Relaxed structures from a DFT study of an O vacancy near the interface of amorphous Al2O3 on amorphous SiO2

They can include metastable forms and reference structures, such as a clean host or a free molecule. Learned potentials proposed many of the starting structures, and made any amorphous part.

A periodic cell (Al52O147Si35, charge +1, net moment 1 μB), relaxed in r2SCAN:
234
Lattice="11 0 0 0 11 0 0 0 24.3453" pbc="T T T"
Al 5.348 1.061 0.031
Al 2.366 8.502 0.042
Al 2.451 2.929 0.128
O 2.873 6.398 0.209
Si 7.092 7.485 0.24
O 0.973 1.97 0.32
O 4.165 8.815 0.273
O 4.055 2.2 0.446
Si 8.867 5.24 0.421
Al 5.963 4.881 0.579
O 2.349 10.38 0.58
Al 0.82 0.25 0.809
Al 10.457 2.865 0.829
O 7.617 4.414 1.123
O 9.369 1.596 1.156
O 6.032 6.608 1.166
Al 9.828 7.862 1.21
O 8.059 8.388 1.225
O 9.507 6.134 1.647
Al 3.82 10.091 1.587
O 5.147 0.255 1.654
O 1.845 8.078 1.682
O 2.594 3.683 1.753
Al 2.353 6.396 1.932
Al 4.145 2.965 2.145
O 5.394 4.149 2.054
O 10.875 3.582 2.39
O 0.595 10.921 2.546
Al 8.473 1.315 2.573
O 10.49 8.585 2.606
Al 7.377 9.143 2.824
O 7.461 10.884 2.778
O 1.154 5.579 2.902
Al 5.397 6.836 2.918
O 5.757 8.528 2.918
Al 1.227 9.245 2.89
Al 7.089 4.158 2.991
Al 10.284 5.203 2.972
O 7.041 2.32 3.071
Al 5.891 0.9 3.239
Al 1.484 3.725 3.175
O 3.65 6.497 3.184
O 3.053 9.933 3.156
O 4.372 2.01 3.602
O 8.718 4.441 3.665
O 1.615 2.048 3.899
O 6.318 5.656 3.922
Al 0.277 0.935 3.956
O 9.551 1.396 3.972
O 8.339 8.403 4.072
O 10.148 6.296 4.332
Al 10.158 8.027 4.329
O 2.731 4.118 4.414
O 0.946 8.588 4.514
Al 3.823 10.325 4.683
O 5.508 10.867 4.663
Al 2.998 5.797 4.777
Al 3.111 2.38 4.982
Al 9.087 5.212 5.332
Al 9.343 2.38 5.434
O 10.822 3.297 5.44
O 0.194 10.934 5.466
O 2.944 0.568 5.598
O 3.515 8.834 5.605
O 4.361 5.75 5.832
Al 6.176 5.968 5.765
Al 7.84 8.243 5.789
O 8.306 3.672 6.04
O 7.965 6.416 6.015
Al 1.831 8.357 5.969
O 1.94 6.614 6.112
O 6.058 7.762 6.141
O 7.917 10.062 6.099
Al 6.45 0.058 6.222
O 9.789 8.379 6.173
Al 9.641 10.432 6.444
Al 1.546 0.184 6.59
O 6.493 1.7 6.594
O 3.464 2.998 6.683
O 10.244 5.482 6.722
O 9.418 1.239 6.756
Al 4.68 8.548 6.884
Al 10.918 3.928 7.044
O 6.046 4.628 7.035
Al 7.053 3.194 7.158
Al 4.281 4.575 7.272
O 1.627 9.539 7.34
O 5.543 10.024 7.265
Al 9.735 6.908 7.605
O 1.209 1.47 7.726
O 1.481 4.248 7.702
Al 1.763 5.965 7.818
O 10.055 10.48 8.191
Al 10.435 1.316 8.34
Al 2.458 2.828 8.266
O 3.46 5.886 8.339
O 10.059 3.115 8.391
O 0.383 6.973 8.451
O 8.675 8.119 8.504
O 3.926 8.764 8.514
O 8.659 5.696 8.766
O 7.291 3.299 8.968
O 4.178 3.625 8.986
Al 2.35 9.394 8.997
Al 5.636 9.615 9.008
Al 8.855 9.71 9.221
Al 8.909 4.045 9.366
Al 7.672 6.996 9.414
O 7.244 10.395 9.351
O 6.143 7.915 9.627
O 4.973 0.1 9.762
Al 5.762 3.638 9.854
O 1.862 2.738 9.967
O 2.332 10.86 9.976
Al 3.631 5.333 10.119
O 10.733 1.038 10.185
O 1.66 5.456 10.205
Al 0.585 6.881 10.231
O 1.805 8.217 10.274
O 5.537 5.285 10.399
Al 6.577 0.627 10.573
Al 1.469 1.246 10.815
O 9.456 9.84 10.831
O 9.662 4.117 10.936
O 8.199 1.188 11.001
O 5.831 2.388 11.121
O 7.689 6.724 11.15
O 3.908 6.866 11.112
Al 3.895 10.806 11.108
Si 9.569 0.385 11.217
Al 5.766 6.952 11.209
O 10.233 7.211 11.214
Al 1.444 3.965 11.308
Si 2.832 7.983 11.587
O 3.265 4.2 11.704
O 3.599 9.307 11.882
O 5.71 10.889 12.012
O 2.937 0.955 12.089
O 0.858 2.366 12.214
Si 8.96 7.022 12.166
O 7.487 3.857 12.317
Si 9.048 4.218 12.432
O 10.141 0.572 12.718
Si 6.25 2.908 12.678
O 0.856 4.938 12.668
O 1.852 7.419 12.724
O 5.897 7.722 12.795
O 9.141 5.697 13.075
O 8.473 8.198 13.181
Si 10.718 1.962 13.325
Si 3.669 4.2 13.298
Si 3.752 1.577 13.355
O 5.278 4.042 13.386
O 9.673 3.158 13.46
Si 5.956 0.18 13.588
O 6.713 1.644 13.634
Si 1.572 6.041 13.551
Si 6.967 8.345 13.803
O 3.022 2.852 14.031
O 3.045 5.485 14.045
O 6.731 9.926 14.223
O 4.455 0.415 14.266
O 0.652 6.46 14.793
O 0.072 1.611 14.855
O 6.919 7.578 15.254
Si 10.882 1.051 16.335
Si 0.046 6.451 16.251
O 10.498 10.476 16.344
O 9.914 5.326 16.523
O 10.373 7.899 16.551
Si 6.67 7.303 16.788
O 1.377 1.163 16.934
O 5.235 6.707 17.146
O 9.774 1.793 17.299
O 1.203 6.2 17.335
Si 10.592 9.248 17.366
O 7.718 6.336 17.489
O 6.808 8.743 17.655
O 1.507 3.608 17.774
Si 8.961 5.396 17.83
O 3.211 8.102 17.838
Si 1.776 2.077 18.181
O 8.455 3.908 18.18
Si 1.778 5.09 18.342
Si 4.132 6.841 18.302
O 0.865 9.233 18.33
O 9.316 9.436 18.415
Si 8.834 2.371 18.494
O 3.346 5.434 18.452
Si 7.783 9.452 18.641
O 7.46 1.467 18.651
O 3.307 1.913 18.652
Si 2.346 8.965 18.897
O 9.721 6.152 19.066
O 3.067 10.361 19.193
O 0.884 1.472 19.4
Si 3.564 0.77 19.776
O 1.031 5.154 19.77
O 4.707 7.176 19.8
O 5.144 0.72 19.914
O 7.236 10.228 19.882
Si 6.721 0.818 19.96
O 9.484 2.312 19.97
O 2.337 8.091 20.265
Si 10.638 5.731 20.354
Si 1.089 1.384 21.009
Si 3.664 7.521 21.027
O 2.708 1.127 21.144
O 9.735 4.649 21.132
O 7.054 1.531 21.327
Si 9.927 3.084 21.339
O 10.999 6.827 21.429
O 0.5 2.767 21.616
O 0.181 0.267 21.719
O 3.339 6.239 21.927
O 4.344 8.674 21.933
O 10.027 9.031 22.05
O 9.008 2.601 22.565
Si 0.055 7.904 22.614
Si 7.852 1.487 22.745
Si 10.128 10.495 22.704
O 8.616 0.067 22.762
O 1.562 8.409 22.887
O 5.158 10.794 23.224
O 2.466 4.12 23.262
Si 3.407 5.413 23.319
Si 5.045 9.217 23.264
O 6.443 8.416 23.472
O 4.947 4.967 23.578
O 6.84 1.815 23.944
O 7.983 6.31 23.868
O 10.502 7.428 24.048
O 9.992 4.275 24.234
O 10.697 10.371 24.198

A periodic cell (Al52O147Si35, charge +1, net moment 1 μB), relaxed in r2SCAN:
234
Lattice="11 0 0 0 11 0 0 0 24.3453" pbc="T T T"
Al 2.349 8.535 0.015
Al 2.444 2.934 0.099
O 2.877 6.412 0.199
Si 7.083 7.508 0.218
O 0.961 1.986 0.31
O 4.144 8.853 0.264
O 4.053 2.216 0.422
Si 8.87 5.273 0.407
Al 5.97 4.898 0.557
O 2.308 10.412 0.566
Al 0.765 0.271 0.794
Al 10.452 2.889 0.807
O 7.623 4.441 1.123
O 9.407 1.594 1.176
O 6.029 6.628 1.154
Al 9.836 7.897 1.167
O 8.058 8.409 1.205
Al 3.791 10.151 1.54
O 5.142 0.289 1.637
O 9.496 6.167 1.644
O 2.593 3.688 1.736
O 1.837 8.103 1.663
Al 2.352 6.426 1.902
O 5.398 4.163 2.038
Al 4.15 2.975 2.11
O 10.873 3.616 2.378
O 0.578 10.947 2.546
Al 8.472 1.328 2.564
O 10.488 8.6 2.583
Al 7.385 9.158 2.796
O 7.456 10.901 2.773
O 1.167 5.61 2.905
Al 5.399 6.853 2.889
O 5.778 8.534 2.941
Al 1.22 9.275 2.859
Al 7.09 4.176 2.966
Al 10.284 5.235 2.953
O 7.043 2.337 3.065
Al 1.488 3.751 3.146
O 3.047 9.97 3.127
Al 5.888 0.917 3.215
O 3.65 6.526 3.161
O 4.363 2.034 3.588
O 8.716 4.46 3.668
Al 0.265 0.966 3.946
O 1.603 2.079 3.895
O 6.307 5.672 3.915
O 9.535 1.413 3.98
O 8.351 8.442 4.063
O 10.146 6.323 4.322
Al 10.157 8.055 4.3
O 2.723 4.146 4.407
O 0.933 8.643 4.501
Al 3.807 10.368 4.649
Al 2.981 5.834 4.729
O 5.496 10.891 4.651
Al 3.102 2.413 4.957
Al 9.071 5.248 5.313
Al 9.326 2.408 5.426
O 10.821 3.289 5.47
O 0.185 10.974 5.476
O 2.938 0.607 5.592
O 3.497 8.888 5.597
Al 6.154 6.004 5.739
O 4.329 5.799 5.82
Al 7.827 8.27 5.763
O 7.95 6.447 6.002
Al 1.815 8.414 5.956
O 8.301 3.706 6.051
O 1.922 6.666 6.079
O 6.045 7.796 6.138
O 7.905 10.083 6.1
Al 6.433 0.078 6.201
O 9.787 8.4 6.17
Al 9.63 10.461 6.425
Al 1.543 0.225 6.585
O 6.464 1.723 6.569
O 3.439 3.038 6.68
O 10.24 5.515 6.706
O 9.384 1.267 6.759
Al 4.665 8.593 6.862
O 6.016 4.66 7.013
Al 7.013 3.221 7.119
Al 10.885 3.956 7.052
Al 4.253 4.617 7.241
O 5.535 10.057 7.273
O 1.637 9.587 7.362
Al 9.733 6.947 7.573
O 1.201 1.492 7.747
O 1.448 4.289 7.714
Al 1.741 6.007 7.749
Al 2.434 2.872 8.249
O 10.051 10.503 8.172
Al 10.404 1.342 8.316
O 3.422 5.908 8.334
O 10.041 3.145 8.415
O 0.387 6.997 8.448
O 8.685 8.129 8.506
O 3.924 8.789 8.518
O 8.642 5.708 8.739
O 7.236 3.306 8.931
O 4.146 3.65 8.997
Al 2.361 9.447 9.024
Al 5.625 9.601 9.004
Al 8.867 9.718 9.196
Al 8.837 4.059 9.333
O 7.246 10.374 9.346
Al 7.687 7.009 9.417
O 6.147 7.906 9.637
O 4.975 0.069 9.805
Al 5.729 3.63 9.841
O 1.84 2.782 9.96
Al 3.614 5.372 10.107
O 2.337 10.897 10.08
O 10.7 1.055 10.16
Al 0.598 6.917 10.221
O 1.651 5.478 10.276
O 1.811 8.257 10.297
O 5.512 5.258 10.453
Al 6.596 0.561 10.571
Al 1.413 1.289 10.764
O 9.474 9.826 10.805
O 8.192 1.155 11.035
O 9.363 4.082 10.976
O 5.932 2.361 11.108
O 7.702 6.704 11.15
O 3.914 6.91 11.092
Si 9.576 0.363 11.215
Al 5.778 6.944 11.22
O 10.248 7.192 11.222
Al 3.926 10.841 11.194
Al 1.453 3.975 11.322
Si 2.837 8.009 11.614
O 3.271 4.181 11.726
O 3.549 9.354 11.97
O 5.72 10.861 12.045
O 3.213 1.163 12.139
O 0.851 2.341 12.194
Si 8.971 7.021 12.174
Si 8.927 4.231 12.513
O 10.171 0.536 12.7
Si 6.383 2.734 12.653
O 7.298 4.016 12.675
O 1.883 7.385 12.74
O 0.958 4.866 12.779
O 5.9 7.648 12.825
O 9.176 5.703 13.097
O 8.461 8.185 13.177
Si 10.704 1.935 13.331
Si 3.439 4.092 13.332
O 4.886 3.096 13.373
O 9.604 3.096 13.41
Si 6.022 0.097 13.617
O 6.875 1.503 13.577
Si 3.721 1.677 13.569
Si 1.614 6.05 13.624
Si 6.97 8.245 13.867
O 2.727 2.815 14.13
O 3.135 5.466 14.08
O 4.586 0.568 14.326
O 6.695 9.828 14.271
O 0.055 1.605 14.849
O 0.716 6.48 14.851
O 6.945 7.479 15.282
Si 10.9 1.001 16.34
Si 0.055 6.457 16.31
O 10.567 10.428 16.294
O 9.952 5.29 16.491
O 10.355 7.879 16.588
O 1.41 1.172 16.897
Si 6.724 7.297 16.867
O 5.259 6.693 17.146
O 9.8 1.732 17.297
O 1.221 6.175 17.371
O 7.71 6.186 17.446
Si 10.533 9.255 17.411
O 6.934 8.678 17.697
O 1.522 3.584 17.804
Si 8.986 5.319 17.804
O 3.213 8.067 17.823
Si 1.791 2.044 18.185
O 8.515 3.83 18.157
Si 4.158 6.828 18.295
O 0.875 9.219 18.299
Si 1.811 5.065 18.371
O 3.379 5.41 18.447
O 9.314 9.526 18.422
Si 8.84 2.288 18.494
O 7.451 1.457 18.647
O 3.323 1.883 18.651
Si 2.343 8.947 18.866
O 9.77 6.072 19.025
Si 7.891 8.988 19.008
O 3.088 10.332 19.159
O 0.898 1.404 19.385
Si 3.6 0.726 19.763
O 1.083 5.135 19.808
O 4.708 7.17 19.802
O 5.167 0.683 19.921
Si 6.764 0.707 19.928
O 7.267 10.173 19.923
O 9.515 2.251 19.966
O 2.328 8.086 20.25
Si 10.658 5.691 20.337
Si 1.106 1.323 20.996
Si 3.657 7.527 21.005
O 2.722 1.067 21.131
O 9.771 4.605 21.127
O 7.074 1.497 21.291
Si 9.954 3.036 21.318
O 10.984 6.811 21.406
O 0.529 2.715 21.6
O 0.197 0.228 21.753
O 3.333 6.251 21.92
O 4.312 8.684 21.932
O 9.994 9.005 22.063
O 9.042 2.57 22.562
Si 0.039 7.88 22.587
Si 7.854 1.476 22.698
Si 10.111 10.468 22.708
O 8.611 0.053 22.797
O 1.536 8.41 22.874
Si 5.027 9.24 23.241
O 5.134 10.815 23.216
O 2.451 4.14 23.255
Si 3.401 5.426 23.302
O 6.423 8.441 23.467
O 4.938 4.972 23.572
O 6.856 1.831 23.919
O 7.966 6.325 23.856
O 10.5 7.382 24.029
O 9.987 4.3 24.228
O 10.664 10.324 24.221
Al 5.36 1.091 24.338

A periodic cell (Al52O147Si35), relaxed in r2SCAN:
234
Lattice="11 0 0 0 11 0 0 0 24.3453" pbc="T T T"
Al 5.379 1.011 0.126
Al 2.508 2.912 0.141
Al 2.401 8.423 0.061
O 2.879 6.345 0.211
Si 7.121 7.419 0.249
O 1.053 1.953 0.37
Si 8.889 5.148 0.412
O 4.206 8.705 0.37
O 4.095 2.173 0.502
Al 5.984 4.824 0.585
O 2.407 10.301 0.612
Al 0.9 0.213 0.765
Al 10.514 2.799 0.845
O 7.636 4.349 1.138
O 9.444 1.521 1.18
O 6.061 6.548 1.183
Al 9.845 7.765 1.235
O 8.083 8.311 1.253
O 9.546 6.035 1.64
Al 3.857 10.009 1.63
O 5.149 0.205 1.74
O 1.858 8 1.702
O 2.635 3.691 1.774
Al 2.377 6.318 1.942
O 5.426 4.115 2.081
Al 4.171 2.943 2.185
O 10.909 3.537 2.4
O 0.619 10.852 2.51
Al 8.5 1.262 2.567
O 10.506 8.524 2.615
Al 7.4 9.09 2.838
O 7.489 10.832 2.797
O 1.179 5.532 2.949
Al 5.422 6.777 2.924
Al 1.252 9.18 2.892
Al 7.121 4.111 2.999
Al 10.311 5.143 2.992
O 5.782 8.47 2.952
O 7.075 2.27 3.094
Al 1.508 3.676 3.196
O 3.676 6.433 3.195
O 3.069 9.861 3.192
Al 5.92 0.86 3.277
O 4.409 1.99 3.642
O 8.748 4.381 3.685
Al 0.307 0.863 3.923
O 1.644 1.985 3.895
O 6.359 5.614 3.934
O 9.589 1.351 3.967
O 8.366 8.372 4.096
O 10.156 6.257 4.334
Al 10.181 7.986 4.343
O 2.743 4.06 4.445
O 0.971 8.533 4.528
Al 3.851 10.264 4.706
O 5.533 10.823 4.695
Al 3.013 5.746 4.792
Al 3.14 2.326 4.995
Al 9.114 5.176 5.348
Al 9.393 2.359 5.412
O 10.857 3.303 5.417
O 0.222 10.881 5.454
O 2.972 0.517 5.608
O 3.542 8.783 5.641
O 4.396 5.684 5.824
Al 6.206 5.926 5.77
Al 7.865 8.204 5.811
O 7.989 6.378 6.021
Al 1.853 8.304 5.992
O 8.348 3.631 6.053
O 1.978 6.565 6.147
O 7.946 10.027 6.121
Al 6.476 0.017 6.248
O 6.083 7.717 6.173
O 9.818 8.34 6.189
Al 9.669 10.407 6.447
Al 1.568 0.133 6.587
O 6.529 1.658 6.624
O 9.47 1.219 6.74
O 3.515 2.937 6.693
O 10.272 5.46 6.735
Al 4.709 8.504 6.921
Al 10.967 3.912 7.031
O 6.09 4.584 7.041
Al 7.099 3.154 7.168
Al 4.324 4.528 7.272
O 5.572 9.984 7.289
O 1.655 9.501 7.361
Al 9.78 6.894 7.619
O 1.237 1.432 7.707
O 1.538 4.208 7.686
Al 1.822 5.922 7.88
O 10.073 10.464 8.195
Al 10.473 1.296 8.337
Al 2.498 2.774 8.252
O 3.54 5.858 8.335
O 10.108 3.098 8.381
O 0.426 6.957 8.455
O 8.706 8.105 8.514
O 3.956 8.738 8.543
O 8.691 5.679 8.767
O 7.348 3.266 8.976
O 4.234 3.596 8.985
Al 2.389 9.379 9.027
Al 5.649 9.603 9.039
Al 8.876 9.697 9.235
Al 8.964 4.032 9.361
Al 7.699 6.977 9.417
O 7.263 10.386 9.372
O 6.178 7.904 9.641
O 4.982 0.1 9.77
Al 5.816 3.624 9.846
O 1.907 2.682 9.941
O 2.367 10.846 9.996
Al 3.707 5.297 10.118
O 1.721 5.433 10.121
O 10.757 1.029 10.185
Al 0.638 6.86 10.233
O 1.861 8.183 10.299
O 5.608 5.268 10.394
Al 6.59 0.627 10.578
Al 1.504 1.213 10.839
O 9.482 9.846 10.84
O 9.75 4.117 10.917
O 8.213 1.183 11.029
O 5.864 2.399 11.139
O 7.743 6.715 11.15
O 3.969 6.817 11.126
Si 9.594 0.389 11.228
Al 1.478 3.943 11.243
Al 5.826 6.944 11.238
O 10.281 7.228 11.181
Al 3.937 10.819 11.173
Si 2.902 7.941 11.603
O 3.283 4.133 11.659
O 3.684 9.263 11.857
O 5.681 10.947 12.006
O 2.881 0.824 12.213
O 0.891 2.39 12.167
Si 9.02 7.051 12.152
O 7.588 3.908 12.281
Si 9.159 4.255 12.423
Si 6.373 2.96 12.639
O 0.862 4.964 12.552
O 10.187 0.598 12.72
O 1.955 7.373 12.76
O 5.986 7.748 12.8
O 9.223 5.73 13.061
O 8.555 8.245 13.135
Si 10.781 1.992 13.31
Si 3.682 4.031 13.254
O 5.291 3.965 13.3
O 9.731 3.179 13.464
Si 1.601 5.972 13.535
Si 5.953 0.222 13.576
O 6.663 1.696 13.613
Si 7.06 8.409 13.797
Si 3.085 1.053 13.86
O 3.162 2.678 13.982
O 3.025 5.301 14.018
O 6.84 10.012 14.123
O 4.495 0.348 14.284
O 0.647 6.385 14.742
O 0.281 1.675 14.799
O 7.052 7.729 15.264
Si 1.371 0.666 15.454
O 0.661 10.293 15.949
Si 0 6.568 16.186
O 10.411 8.068 16.357
O 9.8 5.513 16.459
O 1.955 1.354 16.781
Si 6.912 7.922 16.854
Si 10.849 9.443 17.081
O 7.185 9.506 17.241
O 1.167 6.324 17.266
O 5.443 7.398 17.282
O 8.153 1.333 17.5
O 1.773 3.779 17.65
O 7.846 6.842 17.609
O 9.591 10.239 17.692
Si 8.868 5.615 17.788
O 3.204 8.356 17.908
Si 8.074 10.715 17.931
O 8.195 4.126 17.987
Si 1.959 2.253 18.102
Si 1.906 5.278 18.23
O 3.463 5.733 18.241
Si 4.239 7.168 18.298
O 0.727 9.085 18.385
Si 8.04 2.606 18.56
O 3.389 2.04 18.838
O 9.803 6.139 19.01
Si 2.208 9.041 18.972
O 0.838 1.735 19.18
O 6.579 2.337 19.239
O 2.674 10.543 19.24
O 7.453 10.839 19.447
O 1.167 5.263 19.684
O 9.127 2.454 19.783
Si 3.423 0.802 19.887
O 4.698 7.307 19.862
O 4.933 0.372 20.118
Si 6.433 0.948 20.087
Si 10.729 5.752 20.282
O 2.31 8.154 20.331
Si 0.889 1.404 20.787
O 9.779 4.697 21.045
Si 3.63 7.552 21.066
O 2.483 1.247 21.165
Si 9.636 3.126 21.183
O 0.072 0.105 21.276
O 0.05 6.807 21.427
O 6.689 1.263 21.622
O 0.131 2.604 21.557
O 3.345 6.219 21.923
O 4.278 8.652 22.059
O 9.977 8.981 22.091
O 8.595 2.826 22.38
Si 10.181 10.517 22.517
Si 0.046 7.877 22.619
O 8.754 0.237 22.713
Si 7.761 1.499 22.788
O 1.555 8.363 22.93
O 2.487 4.077 23.253
Si 3.419 5.38 23.302
Si 5.052 9.157 23.35
O 5.131 10.728 23.373
O 6.464 8.364 23.501
O 4.955 4.929 23.593
O 8.003 6.236 23.881
O 10.886 10.505 23.954
O 6.909 1.728 24.142
O 10.499 7.391 24.061
O 9.992 4.161 24.218

A periodic cell (Al52O147Si35), relaxed in r2SCAN:
234
Lattice="11 0 0 0 11 0 0 0 24.3453" pbc="T T T"
Al 5.274 0.983 0.144
Al 2.364 8.288 0.07
Al 2.44 2.9 0.214
O 2.853 6.273 0.256
Si 7.097 7.38 0.261
O 4.169 8.632 0.348
O 1.016 1.905 0.385
Si 8.867 5.109 0.427
O 4.017 2.158 0.573
Al 5.975 4.784 0.615
O 2.349 10.198 0.588
Al 0.866 0.15 0.707
Al 10.481 2.77 0.824
O 9.371 1.516 1.101
O 7.621 4.307 1.179
O 6.027 6.515 1.187
Al 9.821 7.688 1.26
O 8.07 8.256 1.264
Al 3.81 9.937 1.605
O 5.081 0.151 1.737
O 9.497 5.967 1.686
O 1.847 7.913 1.734
O 2.564 3.727 1.833
Al 2.347 6.218 2.005
O 5.395 4.115 2.124
Al 4.107 2.978 2.228
O 10.879 3.51 2.379
Al 8.46 1.245 2.499
O 0.606 10.822 2.46
O 10.492 8.523 2.588
O 7.446 10.825 2.73
Al 7.356 9.086 2.798
Al 5.393 6.759 2.926
O 5.737 8.461 2.919
Al 1.241 9.144 2.873
Al 7.085 4.086 3.023
Al 10.282 5.085 3.043
O 7.05 2.248 3.089
O 1.123 5.505 3.053
Al 5.89 0.844 3.232
O 3.66 6.386 3.242
O 3.034 9.84 3.178
Al 1.421 3.665 3.327
O 4.396 1.978 3.637
Al 0.296 0.841 3.849
O 8.723 4.229 3.795
O 9.599 1.384 3.863
O 1.629 1.961 3.934
O 6.395 5.636 3.933
O 8.336 8.444 4.072
O 10 6.317 4.25
Al 10.147 8.038 4.324
O 2.769 4.034 4.48
O 0.956 8.507 4.519
Al 3.842 10.275 4.667
O 5.521 10.851 4.68
Al 3.023 5.722 4.875
Al 3.176 2.316 4.997
Al 9.392 2.612 5.138
O 10.893 3.577 5.168
Al 9.077 5.324 5.382
O 0.215 10.871 5.369
O 2.993 0.529 5.599
O 3.544 8.827 5.636
Al 6.215 6.003 5.77
Al 7.852 8.317 5.786
O 4.435 5.679 5.863
Al 1.859 8.297 5.982
O 7.944 10.157 6.039
O 7.963 6.496 6.055
O 6.066 7.817 6.108
O 9.778 8.42 6.148
Al 6.479 0.137 6.207
O 8.547 3.78 6.197
O 2.022 6.584 6.191
Al 9.635 10.613 6.321
Al 1.551 0.12 6.509
O 9.563 1.442 6.526
O 6.628 1.778 6.565
O 3.604 2.942 6.72
O 10.3 5.653 6.689
Al 10.893 4.056 6.87
Al 4.74 8.624 6.899
O 6.209 4.639 6.993
Al 7.234 3.235 7.196
Al 4.456 4.52 7.321
O 1.662 9.533 7.318
O 5.64 10.083 7.286
O 1.51 4.279 7.443
O 1.194 1.48 7.542
Al 9.831 7.081 7.577
Al 2.338 2.815 7.973
Al 1.785 5.935 7.99
O 10.007 10.656 8.065
Al 10.453 1.445 8.189
O 10.223 3.243 8.344
O 3.539 5.818 8.366
O 0.445 7.205 8.387
O 8.756 8.223 8.527
O 4.024 8.808 8.526
O 8.855 5.806 8.866
O 7.566 3.341 8.983
O 4.65 3.767 9.015
Al 2.429 9.413 8.959
Al 5.749 9.709 9.032
Al 8.96 9.822 9.203
Al 9.138 4.147 9.418
O 7.354 10.474 9.419
Al 7.817 7.08 9.493
O 5.119 0.251 9.726
O 2.116 2.855 9.691
O 6.276 8.018 9.66
O 2.442 10.944 9.805
Al 6.128 3.74 9.926
O 1.414 5.509 9.88
O 10.842 1.176 10.026
Al 4.091 5.336 10.016
Al 0.552 7.034 10.18
O 1.894 8.244 10.252
O 5.899 5.419 10.434
Al 1.63 1.388 10.537
Al 6.702 0.714 10.642
O 9.704 9.964 10.752
Al 1.609 4.154 11.043
O 4.054 6.898 11.029
Al 3.993 10.94 11.028
O 8.337 1.214 11.084
O 9.667 4.108 11.071
Si 9.769 0.509 11.156
O 6.154 2.564 11.25
O 7.821 6.862 11.237
Al 5.917 7.096 11.252
O 10.326 7.368 11.312
O 3.415 4.371 11.473
Si 2.975 8.025 11.52
O 3.744 9.376 11.679
O 1.037 2.61 11.809
O 2.976 1.089 11.903
O 5.676 0.075 12.012
Si 9.066 7.131 12.28
O 1.036 5.138 12.43
O 10.441 0.755 12.61
Si 9.398 4.236 12.668
O 2.06 7.558 12.75
Si 6.487 3.041 12.824
O 5.938 7.845 12.82
O 7.927 3.654 12.956
Si 0.262 2.05 13.121
Si 3.866 4.331 13.075
O 5.478 4.285 13.143
O 9.33 5.782 13.151
O 8.503 8.313 13.259
Si 3.003 1.419 13.514
Si 1.691 6.138 13.482
Si 5.706 0.278 13.619
O 10.345 3.268 13.621
O 3.411 2.944 13.741
O 6.35 1.766 13.815
O 3.166 5.524 13.902
Si 6.971 8.484 13.868
O 1.448 1.376 14.045
O 4.14 0.424 14.124
O 6.572 10.059 14.217
O 0.709 6.433 14.722
O 6.945 7.724 15.29
Si 1.665 10.724 16.056
Si 10.993 6.457 16.168
O 9.806 5.359 16.383
O 10.344 7.912 16.489
O 0.139 10.397 16.598
O 1.845 1.23 16.705
Si 6.795 7.722 16.889
O 1.147 6.151 17.243
O 5.343 7.118 17.273
O 6.981 9.285 17.398
O 7.765 6.583 17.512
Si 10.582 9.171 17.484
O 8.153 0.993 17.671
O 1.583 3.614 17.666
Si 8.837 5.392 17.701
O 8.217 3.863 17.887
O 3.106 8.093 17.962
Si 1.782 2.074 18.061
Si 7.878 10.421 18.193
Si 1.808 5.097 18.251
O 3.385 5.484 18.3
Si 4.163 6.916 18.322
O 9.294 9.675 18.295
Si 7.991 2.387 18.575
O 0.62 8.736 18.639
O 3.192 1.899 18.855
O 9.717 5.931 18.962
Si 2.16 8.826 19.039
O 0.65 1.516 19.115
O 2.626 10.361 19.108
O 6.481 2.19 19.183
O 7.169 10.668 19.638
O 1.075 5.152 19.706
Si 3.238 0.643 19.875
O 8.998 2.338 19.864
O 4.686 7.1 19.863
Si 6.249 0.904 20.17
O 4.744 0.36 20.264
Si 10.626 5.643 20.279
O 2.352 8.061 20.442
Si 0.678 1.241 20.73
O 2.241 0.967 21.131
O 9.681 4.61 21.088
Si 3.685 7.432 21.097
O 10.737 0.033 21.22
Si 9.564 3.034 21.226
O 10.941 6.748 21.389
O 0.084 2.528 21.499
O 6.569 1.358 21.66
O 3.359 6.137 21.984
O 4.356 8.559 22.035
O 9.851 8.863 22.175
O 8.613 2.68 22.479
Si 9.981 10.421 22.533
Si 10.965 7.77 22.633
O 8.515 0.064 22.775
Si 7.655 1.428 22.843
O 1.47 8.258 22.962
O 2.438 4.022 23.289
Si 3.398 5.299 23.355
Si 5.035 9.116 23.355
O 5.052 10.693 23.384
O 6.466 8.367 23.539
O 4.925 4.828 23.642
O 7.95 6.174 23.897
O 10.799 10.513 23.904
O 10.446 7.252 24.082
O 6.807 1.702 24.193
O 9.972 4.144 24.206
